Relaxed surfaces of LiNbTiO5 (Pnma)

Miller indices refer to the conventional cell with roughly a = 10.2 Å, b = 3.8 Å, c = 9.9 Å. A slab's termination, or an adsorbate's site, needn't be the most stable one. Unless it was free, the lattice is the bulk crystal's, which may come from another functional.

A (011) slab (12 Li, 12 Nb, 60 O and 12 Ti atoms), relaxed in r2SCAN:
96
Lattice="10.1458 0 0 0 10.52 0 0 0 24.0507" pbc="T T F"
O 2.545 0.996 7.443
O 9.748 2.155 7.442
O 2.528 6.256 7.443
O 5.471 7.415 7.442
O 5.391 2.202 7.453
O 9.827 7.461 7.453
Li 7.722 1.038 7.825
Li 7.496 6.298 7.825
O 6.033 4.958 7.98
O 9.012 5.079 7.988
O 9.186 10.218 7.98
O 6.206 10.339 7.988
Nb 0.828 0.646 8.165
Ti 4.321 0.787 8.16
Nb 4.245 5.906 8.165
Ti 0.752 6.047 8.16
Nb 9.439 3.468 8.748
Nb 5.78 8.728 8.748
Ti 5.708 3.342 8.815
O 1.076 4.279 8.758
Ti 9.51 8.602 8.815
O 3.997 9.539 8.758
O 3.882 4.236 8.851
O 1.19 9.496 8.851
O 7.588 2.828 9.143
O 7.63 8.088 9.143
Li 2.468 3.22 9.522
Li 2.605 8.48 9.522
O 0.826 1.691 9.708
O 4.31 1.675 9.689
O 0.762 6.935 9.689
O 4.247 6.951 9.708
O 9.638 3.613 10.831
O 5.58 8.873 10.831
O 5.514 3.615 10.865
O 9.705 8.875 10.865
Li 7.673 2.429 11.173
Li 7.546 7.689 11.173
O 2.55 2.718 11.459
O 2.522 7.978 11.459
O 6.295 1.165 11.618
O 8.924 6.425 11.618
O 9.099 1.073 11.693
Nb 0.748 1.91 11.744
Ti 4.338 2.113 11.659
O 6.119 6.333 11.693
Nb 4.325 7.17 11.744
Ti 0.735 7.373 11.659
Nb 9.398 4.837 12.306
Nb 5.821 10.097 12.306
O 1.222 0.322 12.433
O 4.026 0.414 12.357
Ti 5.808 4.634 12.391
O 3.851 5.582 12.433
O 1.047 5.674 12.357
Ti 9.411 9.894 12.391
O 7.595 4.029 12.592
O 7.623 9.289 12.592
Li 2.473 4.318 12.877
Li 2.6 9.578 12.877
O 0.508 3.134 13.22
O 4.632 3.131 13.185
O 0.441 8.391 13.185
O 4.565 8.394 13.22
O 9.32 5.056 14.343
O 5.899 10.316 14.343
O 5.835 5.072 14.362
O 9.383 10.332 14.362
Li 7.678 3.527 14.529
Li 7.541 8.787 14.529
O 2.558 3.919 14.908
O 2.515 9.179 14.908
O 6.263 2.511 15.2
Ti 4.438 3.405 15.236
O 8.955 7.771 15.2
Ti 0.635 8.665 15.236
O 9.07 2.468 15.293
Nb 0.707 3.278 15.303
O 6.149 7.728 15.293
Nb 4.366 8.538 15.303
Ti 9.394 0.7 15.891
Nb 5.901 0.841 15.886
Ti 5.824 5.96 15.891
Nb 9.318 6.101 15.886
O 1.134 1.668 16.063
O 4.113 1.789 16.07
O 3.939 6.928 16.063
O 0.96 7.049 16.07
Li 2.65 0.449 16.226
Li 2.423 5.709 16.226
O 7.618 0.491 16.608
O 4.754 4.545 16.598
O 0.398 4.592 16.609
O 7.601 5.751 16.608
O 0.318 9.805 16.598
O 4.675 9.852 16.609

A (101) slab (8 Li, 8 Nb, 40 O and 8 Ti atoms), relaxed in r2SCAN:
64
Lattice="3.7677 0 0 0 14.1213 0 0 0 28.7436" pbc="T T F"
O 0.942 1.172 6.95
Nb 2.826 1.498 7.548
O 2.826 3.203 7.861
O 0.942 9.111 8.007
O 2.826 6.873 8.227
Li 2.826 4.939 8.735
Nb 0.942 7.38 8.694
O 0.942 11.903 8.954
O 2.826 0.803 9.252
O 0.942 5.282 9.406
Li 2.826 12.521 9.376
Ti 0.942 10.294 9.529
O 2.826 10.168 10.045
O 0.942 7.988 10.338
O 0.942 2.409 10.578
Ti 2.826 2.042 10.768
O 2.826 3.982 10.967
Ti 0.942 4.491 11.003
O 2.826 12.68 11.278
O 0.942 10.455 11.663
Ti 2.826 10.369 11.993
O 0.942 5.933 12.164
Li 0.942 7.893 12.2
O 2.826 1.217 12.342
O 2.826 8.716 12.85
Nb 2.826 13.277 12.934
O 0.942 3.611 13.132
Li 0.942 1.728 13.235
O 0.942 13.686 13.443
O 2.826 11.49 13.564
Nb 0.942 5.172 13.987
O 2.826 5.708 14.301
O 0.942 7.498 14.442
Nb 2.826 8.035 14.757
O 0.942 1.716 15.179
O 2.826 13.641 15.301
Li 2.826 11.478 15.509
O 2.826 9.595 15.611
Nb 0.942 14.05 15.809
O 0.942 4.49 15.893
O 0.942 11.989 16.401
Li 2.826 5.313 16.544
O 2.826 7.273 16.58
Ti 0.942 2.837 16.751
O 2.826 2.751 17.08
O 0.942 0.526 17.466
Ti 2.826 8.715 17.741
O 0.942 9.224 17.777
Ti 0.942 11.164 17.976
O 2.826 10.797 18.166
O 2.826 5.218 18.405
O 0.942 3.038 18.699
Ti 2.826 2.912 19.214
O 2.826 7.924 19.337
Li 0.942 0.685 19.367
O 0.942 12.403 19.491
O 2.826 1.303 19.79
Nb 2.826 5.826 20.049
Li 0.942 8.267 20.008
O 0.942 6.333 20.516
O 2.826 4.095 20.736
O 0.942 10.003 20.883
Nb 0.942 11.708 21.196
O 2.826 12.034 21.794

A (100) slab (8 Li, 8 Nb, 40 O and 8 Ti atoms), relaxed in r2SCAN:
64
Lattice="3.7677 0 0 0 9.8221 0 0 0 35.2334" pbc="T T F"
Li 2.826 5.516 7.374
O 0.942 4.83 7.532
O 2.826 7.306 8.086
O 0.942 2.195 8.815
Ti 0.942 4.084 9.062
O 0.942 9.215 9.189
Nb 2.826 8.576 9.285
O 2.826 4.358 9.503
O 2.826 0.7 10.469
Nb 0.942 1.381 10.503
O 0.942 5.672 10.467
Ti 2.826 5.721 10.855
O 2.826 7.652 10.88
O 0.942 2.968 11.271
Li 2.826 9.218 12.407
O 0.942 0.357 12.472
O 2.826 5.131 12.55
Li 0.942 4.15 12.715
O 2.826 7.781 13.707
O 0.942 2.777 14.036
Ti 0.942 0.914 14.189
Nb 2.826 6.139 14.385
O 2.826 0.597 14.536
O 0.942 5.52 14.483
O 0.942 9.087 15.472
O 2.826 4.176 15.717
Nb 0.942 3.539 15.836
Ti 2.826 8.817 15.796
O 2.826 6.948 16.121
O 0.942 1.872 16.4
Li 2.826 5.468 17.494
O 2.826 9.378 17.551
Li 0.942 0.557 17.739
O 0.942 4.467 17.683
O 2.826 6.783 18.833
O 0.942 2.037 19.112
Ti 0.942 3.906 19.438
Nb 2.826 8.45 19.397
O 0.942 9.087 19.516
O 2.826 4.176 19.761
O 0.942 5.508 20.697
O 2.826 0.609 20.751
Nb 0.942 1.227 20.849
Ti 2.826 5.825 21.044
O 2.826 7.688 21.197
O 0.942 2.87 21.526
Li 2.826 9.061 22.519
O 0.942 0.22 22.684
Li 0.942 4.307 22.826
O 2.826 5.269 22.761
O 2.826 7.879 23.963
Ti 0.942 0.81 24.378
O 0.942 2.741 24.353
Nb 2.826 6.292 24.731
O 2.826 0.761 24.766
O 0.942 5.611 24.764
O 0.942 9.269 25.73
Nb 0.942 3.665 25.948
O 2.826 4.304 26.044
Ti 2.826 8.995 26.171
O 2.826 7.106 26.418
O 0.942 2.395 27.147
O 2.826 9.741 27.701
Li 0.942 0.605 27.86

A (001) slab (8 Li, 8 Nb, 40 O and 8 Ti atoms), relaxed in r2SCAN:
64
Lattice="3.7677 0 0 0 10.1458 0 0 0 35.4592" pbc="T T F"
O 0.942 2.689 8.214
O 0.942 5.808 8.288
Nb 0.942 4.307 9.2
O 2.826 0.746 9.56
Ti 0.942 1.316 9.551
Li 0.942 7.318 9.668
O 2.826 4.414 9.867
O 0.942 2.598 10.711
O 2.826 7.662 10.675
O 0.942 9.72 10.806
O 0.942 5.711 11.06
Li 2.826 2.795 11.24
Ti 2.826 9.492 11.252
Nb 2.826 5.88 11.653
O 2.826 1.248 12.259
O 2.826 4.099 12.527
O 2.826 9.1 13.08
O 2.826 6.413 13.352
Nb 2.826 0.734 13.965
Ti 2.826 4.363 14.323
O 0.942 0.56 14.556
Li 2.826 7.765 14.631
O 0.942 4.605 14.679
O 2.826 2.548 14.851
O 0.942 7.602 15.68
Li 0.942 2.483 15.896
O 2.826 9.559 15.874
O 2.826 5.595 15.997
Ti 0.942 5.833 16.337
Nb 0.942 9.42 16.499
O 0.942 3.838 17.247
O 0.942 1.085 17.288
O 0.942 6.158 18.171
O 0.942 8.911 18.212
Nb 0.942 4.347 18.96
Ti 0.942 0.761 19.122
O 2.826 0.522 19.462
O 2.826 4.487 19.586
Li 0.942 7.556 19.563
O 0.942 2.529 19.779
O 2.826 7.621 20.608
Li 2.826 2.692 20.828
O 0.942 9.678 20.78
O 0.942 5.633 20.903
Ti 2.826 9.436 21.137
Nb 2.826 5.806 21.494
O 2.826 1.34 22.107
O 2.826 4.027 22.379
O 2.826 9.172 22.932
O 2.826 6.321 23.2
Nb 2.826 0.807 23.806
Ti 2.826 4.419 24.208
Li 2.826 7.868 24.219
O 0.942 0.638 24.399
O 0.942 4.647 24.653
O 0.942 7.671 24.748
O 2.826 2.589 24.784
O 2.826 9.487 25.592
Li 0.942 2.245 25.791
O 2.826 5.819 25.899
Ti 0.942 6.389 25.908
Nb 0.942 9.38 26.259
O 0.942 0.735 27.171
O 0.942 7.762 27.245

A (102) slab (12 Li, 12 Nb, 60 O and 12 Ti atoms), relaxed in r2SCAN:
96
Lattice="3.7677 0 0 0 22.5437 0 0 0 28.2566" pbc="T T F"
O 2.826 8.879 7.519
O 0.942 18.186 7.563
Li 2.826 10.786 8.14
O 0.942 1.857 8.322
O 2.826 13.15 8.283
Li 0.942 22.532 8.449
O 2.826 4.003 8.601
Ti 2.826 2.049 8.81
O 0.942 11.297 8.943
Nb 0.942 13.316 8.893
O 0.942 15.245 8.892
O 2.826 0.028 8.958
Ti 2.826 8.17 9.02
Nb 0.942 18.844 9.129
O 2.826 19.433 9.319
O 0.942 8.23 9.491
O 0.942 20.948 9.937
O 2.826 9.795 10.11
O 2.826 6.371 10.154
Nb 2.826 4.52 10.344
Ti 0.942 10.071 10.372
O 2.826 2.409 10.528
O 0.942 17.567 10.521
Nb 2.826 21.351 10.47
O 0.942 13.548 10.687
Ti 0.942 15.604 10.696
O 0.942 4.519 10.988
O 2.826 15.679 11.137
Li 0.942 6.908 11.152
Li 2.826 18.109 11.5
O 2.826 22.517 11.837
O 0.942 11.117 11.867
O 0.942 8.613 12.019
O 2.826 20.036 12.005
Li 2.826 1.796 12.4
Li 0.942 12.966 12.508
O 2.826 4.102 12.648
O 0.942 15.332 12.775
Nb 0.942 4.192 13.246
O 0.942 6.18 13.222
Ti 2.826 15.353 13.238
O 2.826 17.466 13.227
O 0.942 2.201 13.404
Nb 0.942 9.779 13.362
O 2.826 13.452 13.378
Ti 2.826 21.129 13.507
O 0.942 21.512 13.749
O 2.826 10.185 13.779
O 2.826 0.458 14.507
O 0.942 11.785 14.478
Ti 0.942 0.841 14.749
O 0.942 8.518 14.878
Nb 2.826 12.191 14.895
O 2.826 19.769 14.853
O 0.942 4.504 15.03
Ti 0.942 6.617 15.019
O 2.826 15.79 15.035
Nb 2.826 17.778 15.01
O 2.826 6.638 15.481
O 0.942 17.868 15.609
Li 2.826 9.005 15.748
Li 0.942 20.174 15.857
O 2.826 13.358 16.238
O 0.942 1.935 16.252
O 2.826 10.854 16.39
O 0.942 21.997 16.42
Li 0.942 3.861 16.757
O 0.942 6.291 17.119
Li 2.826 15.062 17.105
O 2.826 17.451 17.268
Ti 2.826 6.367 17.561
O 2.826 8.423 17.57
O 2.826 4.404 17.735
O 0.942 19.561 17.729
Nb 0.942 0.62 17.787
Ti 2.826 11.899 17.885
Nb 0.942 17.45 17.913
O 0.942 12.176 18.147
O 0.942 15.599 18.103
O 2.826 1.022 18.32
O 2.826 13.74 18.766
O 0.942 2.538 18.937
Nb 2.826 3.126 19.128
Ti 0.942 13.8 19.237
O 2.826 10.673 19.314
O 0.942 21.943 19.298
O 2.826 6.725 19.365
Nb 2.826 8.654 19.364
Ti 0.942 19.921 19.447
O 0.942 17.967 19.656
Li 2.826 21.983 19.807
O 2.826 20.113 19.934
O 0.942 8.821 19.973
Li 0.942 11.185 20.117
O 2.826 3.785 20.693
O 0.942 13.091 20.738

A (110) slab (12 Li, 12 Nb, 60 O and 12 Ti atoms), relaxed in r2SCAN:
96
Lattice="9.8221 0 0 0 10.8227 0 0 0 25.4324" pbc="T T F"
O 9.206 7.564 6.491
O 2.605 3.1 7.378
Li 5.345 6.672 7.506
Nb 8.648 8.088 8.029
O 5.427 2.812 8.1
O 6.877 7.397 8.181
O 4.415 8.225 8.175
O 7.671 9.771 8.194
Ti 1.14 2.957 8.605
Nb 3.847 3.826 8.604
O 9.406 3.817 8.709
O 4.365 5.594 8.708
Ti 5.962 9.079 8.735
O 0.446 9.269 8.674
Li 9.102 0.073 9.097
O 5.355 0.088 9.155
O 7.843 1.502 9.426
Nb 6.015 1.773 9.61
O 2.129 4.063 9.621
O 2.067 6.909 9.573
O 0.783 1.605 9.741
Li 0.753 5.467 9.66
O 9.248 7.194 9.805
Ti 3.797 7.399 9.783
Nb 1.149 8.587 10.248
O 4.283 2.884 10.265
Ti 8.598 3.107 10.358
O 5.66 8.506 10.405
O 2.963 9.024 10.421
O 6.895 3.498 10.537
Li 4.301 10.292 11.001
O 9.353 4.789 11.149
Li 5.653 4.759 11.204
O 0.437 10.169 11.215
O 2.873 0.729 11.52
O 6.864 6.133 11.475
O 4.275 6.71 11.548
Ti 1.071 1.04 11.627
O 5.578 1.241 11.591
Nb 8.648 6.506 11.582
O 9.16 2.164 11.892
O 0.662 7.622 11.956
Nb 3.672 2.46 12.157
Ti 6.046 7.871 12.217
O 1.932 2.889 12.28
O 7.801 8.258 12.277
O 4.482 4.189 12.64
Li 0.664 4.218 12.684
Li 9.158 9.558 12.749
O 5.34 9.586 12.792
O 7.89 0.064 13.152
O 2.021 5.518 13.156
Ti 3.776 5.905 13.215
Nb 6.15 0.493 13.275
O 0.662 0.789 13.541
O 9.16 6.154 13.476
O 4.244 1.712 13.841
Ti 8.752 1.913 13.805
O 6.949 2.224 13.912
O 5.547 7.066 13.884
Nb 1.174 7.27 13.851
O 2.958 7.643 13.958
O 9.386 3.607 14.218
Li 4.169 9.017 14.229
O 0.469 8.987 14.283
Li 5.521 3.484 14.432
O 2.927 10.278 14.896
O 6.86 4.752 15.011
O 4.162 5.27 15.028
Ti 1.224 10.669 15.075
O 5.539 0.069 15.167
Nb 8.673 5.189 15.184
Ti 6.025 6.377 15.65
O 0.574 6.581 15.628
O 9.039 1.347 15.691
Nb 3.807 1.18 15.823
Li 9.069 8.309 15.772
O 7.693 9.713 15.812
O 7.755 6.867 15.859
O 1.979 1.451 16.006
Li 0.72 2.88 16.336
O 4.467 2.865 16.277
Ti 3.86 4.697 16.698
O 5.458 8.181 16.724
O 0.416 9.958 16.723
O 9.377 4.506 16.758
Nb 5.975 9.95 16.828
Ti 8.683 10.819 16.828
O 2.151 4.004 17.239
O 4.395 0.141 17.332
O 5.407 5.551 17.258
O 2.945 6.378 17.252
Nb 1.174 5.688 17.404
Li 4.477 7.104 17.926
O 7.217 10.675 18.054
O 0.616 6.212 18.941

A (013) slab (20 Li, 20 Nb, 100 O and 20 Ti atoms), relaxed in r2SCAN with the first 64 atoms held:
160
Lattice="10.1458 0 0 0 14.9744 0 0 0 27.7489" pbc="T T F"
O 5.569 6.835 11.519
O 9.57 6.833 11.521
O 5.649 14.32 11.521
O 9.649 14.322 11.519
O 4.005 1.684 11.703
O 1.068 9.171 11.703
O 1.249 1.605 11.794
O 3.824 9.092 11.794
Nb 5.82 1.157 12.31
O 2.554 6.128 12.333
Nb 9.398 8.644 12.31
O 2.519 13.615 12.333
Ti 9.42 1.011 12.477
Li 7.69 5.989 12.493
Ti 5.798 8.498 12.477
Li 7.528 13.476 12.493
Li 2.617 0.744 12.785
Ti 4.348 5.722 12.8
Li 2.456 8.231 12.785
Ti 0.725 13.209 12.8
O 7.627 0.604 12.945
O 7.592 8.092 12.945
Nb 0.748 5.576 12.968
Nb 4.325 13.063 12.968
O 6.322 5.128 13.484
O 8.896 12.615 13.484
O 9.078 5.049 13.575
O 6.141 12.536 13.575
O 0.576 7.387 13.756
O 4.576 7.385 13.759
O 0.497 14.872 13.759
O 4.497 14.874 13.756
O 5.649 2.19 13.993
O 9.649 2.192 13.99
O 5.569 9.679 13.99
O 9.57 9.677 13.993
O 4.005 4.528 14.174
O 1.068 12.015 14.174
O 1.249 4.449 14.265
O 3.824 11.936 14.265
O 2.519 1.485 14.804
Nb 5.82 4.001 14.781
O 2.554 8.972 14.804
Nb 9.398 11.488 14.781
Ti 9.42 3.855 14.949
Ti 5.798 11.342 14.949
Li 7.528 1.345 14.964
Li 7.69 8.833 14.964
Ti 0.725 1.078 15.272
Li 2.617 3.588 15.256
Ti 4.348 8.566 15.272
Li 2.456 11.075 15.256
Nb 4.325 0.933 15.439
O 7.627 3.448 15.416
Nb 0.748 8.42 15.439
O 7.592 10.936 15.416
O 6.141 0.406 16.046
O 8.896 0.484 15.955
O 9.078 7.893 16.046
O 6.322 7.972 15.955
O 0.497 2.741 16.23
O 4.497 2.743 16.228
O 0.576 10.231 16.228
O 4.576 10.229 16.23
O 2.502 7.394 7.028
O 2.571 14.882 7.028
O 5.766 7.241 7.08
O 9.453 14.728 7.08
Li 7.47 6.754 7.766
Li 7.748 14.241 7.766
Nb 0.871 0.05 7.889
Nb 4.202 7.537 7.889
Ti 4.139 0.006 8.086
O 9.345 6.754 8.062
Ti 0.934 7.493 8.086
O 5.874 14.241 8.062
O 0.762 1.644 8.829
O 4.264 1.59 8.805
O 0.809 9.077 8.805
O 4.311 9.132 8.829
O 5.658 3.91 9.2
O 9.489 3.989 9.2
O 4.165 6.239 9.208
O 9.561 11.397 9.2
O 5.73 11.476 9.2
O 0.908 13.726 9.208
O 1.245 6.377 9.438
O 3.828 13.865 9.438
Nb 9.488 5.713 9.773
Nb 5.731 13.2 9.773
Li 7.746 2.972 9.9
O 7.541 5.844 9.856
Li 7.473 10.459 9.9
O 7.678 13.331 9.856
O 2.576 3.41 10.029
O 2.497 10.898 10.029
Ti 5.654 5.46 10.074
Ti 9.565 12.947 10.074
Ti 4.34 2.808 10.251
Ti 0.733 10.296 10.251
Li 2.61 5.393 10.377
Li 2.462 12.88 10.377
Nb 0.775 2.731 10.459
Nb 4.298 10.218 10.459
O 6.346 2.195 10.943
O 8.873 9.682 10.943
O 9.089 2.174 11.079
O 6.129 9.662 11.079
O 4.62 4.501 11.346
O 0.509 4.572 11.289
O 0.453 11.988 11.346
O 4.564 12.059 11.289
O 9.693 5.076 16.403
O 5.526 12.563 16.403
O 5.582 5.004 16.46
O 9.637 12.492 16.46
O 4.016 7.402 16.67
O 1.057 14.889 16.67
O 1.273 7.382 16.806
O 3.8 14.869 16.806
Nb 5.848 6.846 17.29
Nb 9.371 14.333 17.29
Li 7.683 4.183 17.372
Li 7.535 11.671 17.372
Ti 9.413 6.768 17.498
Ti 5.805 14.255 17.498
Ti 0.581 4.117 17.675
O 7.648 6.166 17.72
Ti 4.492 11.604 17.675
O 7.57 13.653 17.72
Li 2.673 6.605 17.849
Li 2.4 14.092 17.849
O 2.468 3.733 17.893
O 2.605 11.22 17.893
Nb 4.415 3.864 17.976
Nb 0.658 11.351 17.976
O 6.318 3.199 18.311
O 8.901 10.686 18.311
O 9.238 3.338 18.54
O 4.416 5.587 18.549
O 0.585 5.667 18.549
O 5.981 10.825 18.54
O 0.657 13.075 18.549
O 4.488 13.154 18.549
O 9.384 0.445 18.92
O 5.882 0.5 18.944
O 5.835 7.932 18.92
O 9.337 7.987 18.944
Ti 6.007 2.084 19.663
O 4.272 2.822 19.687
Ti 9.212 9.571 19.663
O 0.801 10.31 19.687
Nb 9.275 2.04 19.86
Nb 5.944 9.527 19.86
Li 2.397 2.822 19.982
Li 2.676 10.309 19.982
O 7.575 2.182 20.721
O 0.693 2.335 20.668
O 7.644 9.669 20.721
O 4.38 9.822 20.668

A (301) slab (16 Li, 16 Nb, 80 O and 16 Ti atoms), relaxed in r2SCAN:
128
Lattice="3.7677 0 0 0 31.1641 0 0 0 28.2496" pbc="T T F"
O 0.942 30.027 7.438
O 2.826 11.44 7.715
O 0.942 9.234 7.819
Nb 0.942 10.927 8.123
O 2.826 0.762 8.491
Li 0.942 21.776 8.512
O 2.826 28.092 8.454
Ti 0.942 0.344 8.578
O 2.826 6.539 8.554
Li 0.942 7.484 8.649
O 2.826 22.523 8.705
O 2.826 3.583 8.799
Nb 0.942 28.65 8.766
O 2.826 17.707 8.867
O 0.942 19.934 9.211
O 2.826 14.043 9.289
Ti 0.942 18.097 9.273
O 0.942 16.15 9.619
Nb 2.826 5.176 9.717
Ti 2.826 15.647 9.758
O 0.942 30.15 9.885
O 0.942 1.722 10.013
O 0.942 11.105 9.971
Li 2.826 12.345 10.161
Li 2.826 26.696 10.184
Ti 2.826 2.243 10.258
O 0.942 5.499 10.302
O 0.942 27.439 10.309
Nb 2.826 23.025 10.458
O 0.942 8.29 10.556
O 0.942 22.342 10.65
O 2.826 24.829 10.55
O 0.942 18.373 11.121
Nb 0.942 20.278 11.237
O 2.826 20.757 11.22
O 2.826 3.639 11.3
Ti 0.942 9.767 11.558
Li 0.942 31.047 11.617
O 2.826 6.427 11.674
O 2.826 15.722 11.658
O 2.826 0.89 11.838
O 2.826 10.161 11.84
Nb 0.942 6.823 12.028
O 2.826 12.851 11.985
Li 0.942 16.672 12.049
O 2.826 27.014 12.225
Ti 0.942 27.486 12.264
O 0.942 29.274 12.459
O 2.826 23.206 12.552
Ti 2.826 24.981 12.813
O 0.942 25.416 12.781
Li 2.826 4.536 13.029
O 0.942 8.386 13.017
Nb 2.826 14.315 13.04
O 0.942 20.349 13.158
O 0.942 11.081 13.271
O 0.942 14.813 13.393
O 0.942 5.566 13.482
Ti 2.826 11.364 13.516
Li 2.826 21.494 13.463
Nb 2.826 1.075 13.729
O 0.942 0.477 13.814
O 0.942 17.582 13.775
O 2.826 2.881 13.918
O 0.942 27.661 14.331
O 2.826 30.065 14.436
O 2.826 12.96 14.474
Nb 0.942 29.467 14.521
Ti 0.942 19.178 14.734
Li 0.942 9.048 14.786
O 2.826 24.976 14.768
O 2.826 15.729 14.857
O 2.826 19.461 14.978
O 2.826 10.193 15.092
Nb 0.942 16.227 15.21
O 2.826 22.156 15.232
Li 0.942 26.006 15.221
Ti 0.942 5.561 15.437
O 2.826 5.126 15.469
O 0.942 7.336 15.698
O 2.826 1.268 15.791
Ti 2.826 3.056 15.986
O 0.942 3.528 16.025
Li 2.826 13.87 16.201
Nb 2.826 23.719 16.222
O 0.942 17.691 16.264
O 0.942 20.381 16.409
O 0.942 29.653 16.412
O 0.942 14.82 16.592
O 0.942 24.115 16.576
Li 2.826 30.659 16.632
Ti 2.826 20.775 16.691
O 0.942 26.903 16.95
O 0.942 9.785 17.03
Nb 2.826 10.264 17.013
O 2.826 12.169 17.129
O 2.826 8.2 17.6
O 0.942 5.713 17.7
O 2.826 22.252 17.694
Nb 0.942 7.517 17.791
O 2.826 3.103 17.94
O 2.826 25.043 17.947
Ti 0.942 28.299 17.992
Li 0.942 3.846 18.066
Li 0.942 18.197 18.088
O 2.826 28.82 18.237
O 2.826 19.437 18.279
O 2.826 0.392 18.365
Ti 0.942 14.895 18.491
Nb 0.942 25.366 18.532
O 2.826 14.392 18.631
O 2.826 10.608 19.038
Ti 2.826 12.445 18.976
O 0.942 16.5 18.961
O 0.942 12.835 19.383
Nb 2.826 1.892 19.483
O 0.942 8.019 19.545
O 0.942 26.959 19.45
Li 2.826 23.058 19.601
Li 2.826 8.766 19.738
O 0.942 24.003 19.696
Ti 2.826 30.198 19.672
O 0.942 2.45 19.796
O 0.942 29.78 19.759
Nb 2.826 19.615 20.126
O 2.826 21.308 20.43
O 0.942 19.102 20.535
O 2.826 0.515 20.812

A (210) slab (16 Li, 16 Nb, 80 O and 16 Ti atoms), relaxed in r2SCAN with the first 48 atoms held:
128
Lattice="9.8221 0 0 0 12.638 0 0 0 26.8562" pbc="T T F"
Li 0.625 1.119 11.208
Li 4.286 7.438 11.208
O 0.662 4.676 11.503
O 4.249 10.995 11.503
Ti 5.944 4.796 11.592
Ti 8.79 11.115 11.592
O 7.764 5.071 11.796
O 6.969 11.39 11.796
O 2.058 2.233 12.035
O 2.853 8.552 12.035
Ti 3.879 2.508 12.239
Ti 1.033 8.827 12.239
O 9.16 2.628 12.329
O 5.573 8.947 12.329
Li 9.197 6.185 12.624
Li 5.537 12.504 12.624
O 5.324 6.236 12.662
O 9.409 12.555 12.662
O 5.576 3.489 12.968
O 9.157 9.808 12.968
Nb 1.255 3.691 13.118
Nb 3.656 10.01 13.118
O 6.849 0.964 13.439
O 2.973 4.093 13.417
O 7.884 7.283 13.439
O 1.938 10.412 13.417
Nb 8.567 1.367 13.739
Nb 6.166 7.686 13.739
O 4.246 1.569 13.888
O 0.665 7.887 13.888
O 0.413 5.141 14.195
Li 4.286 5.192 14.233
Li 0.625 11.511 14.233
O 4.498 11.46 14.195
O 0.662 2.429 14.528
O 4.249 8.748 14.528
Ti 5.944 2.549 14.617
Ti 8.79 8.868 14.617
O 7.764 2.824 14.821
O 6.969 9.143 14.821
O 2.853 6.306 15.06
O 2.058 12.625 15.06
Ti 3.879 0.262 15.264
Ti 1.033 6.581 15.264
O 9.16 0.382 15.353
O 5.573 6.701 15.353
Li 9.197 3.938 15.648
Li 5.537 10.257 15.648
O 9.224 5.262 6.262
O 5.509 11.581 6.262
Nb 8.918 6.071 7.732
Nb 5.815 12.39 7.732
O 7.424 0.752 7.755
O 7.309 7.071 7.755
O 0.588 0.029 7.87
O 4.323 6.348 7.87
O 4.613 3.491 8.232
O 0.298 9.81 8.232
O 4.282 0.644 8.489
O 0.629 6.963 8.489
Ti 9.045 0.743 8.659
Ti 5.688 7.062 8.659
Li 1.627 2.613 8.977
Li 3.284 8.932 8.977
O 2.061 4.432 9.087
Ti 3.976 4.773 9.073
O 2.85 10.751 9.087
Ti 0.935 11.092 9.073
O 8.983 4.884 9.244
O 5.75 11.203 9.244
O 9.625 2.235 9.633
O 5.108 8.554 9.633
Li 5.199 2.375 9.662
Li 9.534 8.694 9.662
O 5.712 5.76 9.927
O 9.021 12.079 9.927
Nb 1.289 5.953 10.03
Nb 3.622 12.272 10.03
O 1.97 0.235 10.271
O 2.941 6.554 10.271
O 6.914 3.079 10.38
O 7.819 9.398 10.38
Nb 8.578 3.638 10.708
Nb 6.155 9.957 10.708
O 4.298 3.857 10.872
O 0.613 10.176 10.872
O 4.489 1.083 11.189
O 0.422 7.402 11.189
O 5.333 3.975 15.667
O 9.4 10.294 15.667
O 5.524 1.2 15.985
O 9.209 7.519 15.985
Nb 1.244 1.419 16.148
Nb 3.667 7.738 16.148
O 2.908 1.979 16.476
O 2.003 8.298 16.476
O 7.852 4.822 16.586
O 6.881 11.141 16.586
Nb 6.2 5.423 16.826
Nb 8.533 11.742 16.826
O 0.801 5.617 16.929
O 4.11 11.936 16.929
Li 4.623 2.682 17.194
O 0.197 2.822 17.224
Li 0.288 9.001 17.194
O 4.714 9.141 17.224
O 0.839 0.174 17.612
O 4.072 6.493 17.612
Ti 5.846 0.284 17.783
O 7.761 0.626 17.769
Ti 8.887 6.603 17.783
O 6.972 6.945 17.769
Li 8.195 2.445 17.879
Li 6.538 8.764 17.879
Ti 0.777 4.315 18.197
Ti 4.134 10.634 18.197
O 5.54 4.414 18.368
O 9.193 10.733 18.368
O 5.209 1.566 18.624
O 9.524 7.885 18.624
O 9.234 5.028 18.986
O 5.499 11.347 18.986
O 2.398 4.306 19.101
Nb 4.007 5.305 19.124
O 2.513 10.625 19.101
Nb 0.904 11.624 19.124
O 4.313 6.115 20.595
O 0.598 12.434 20.595
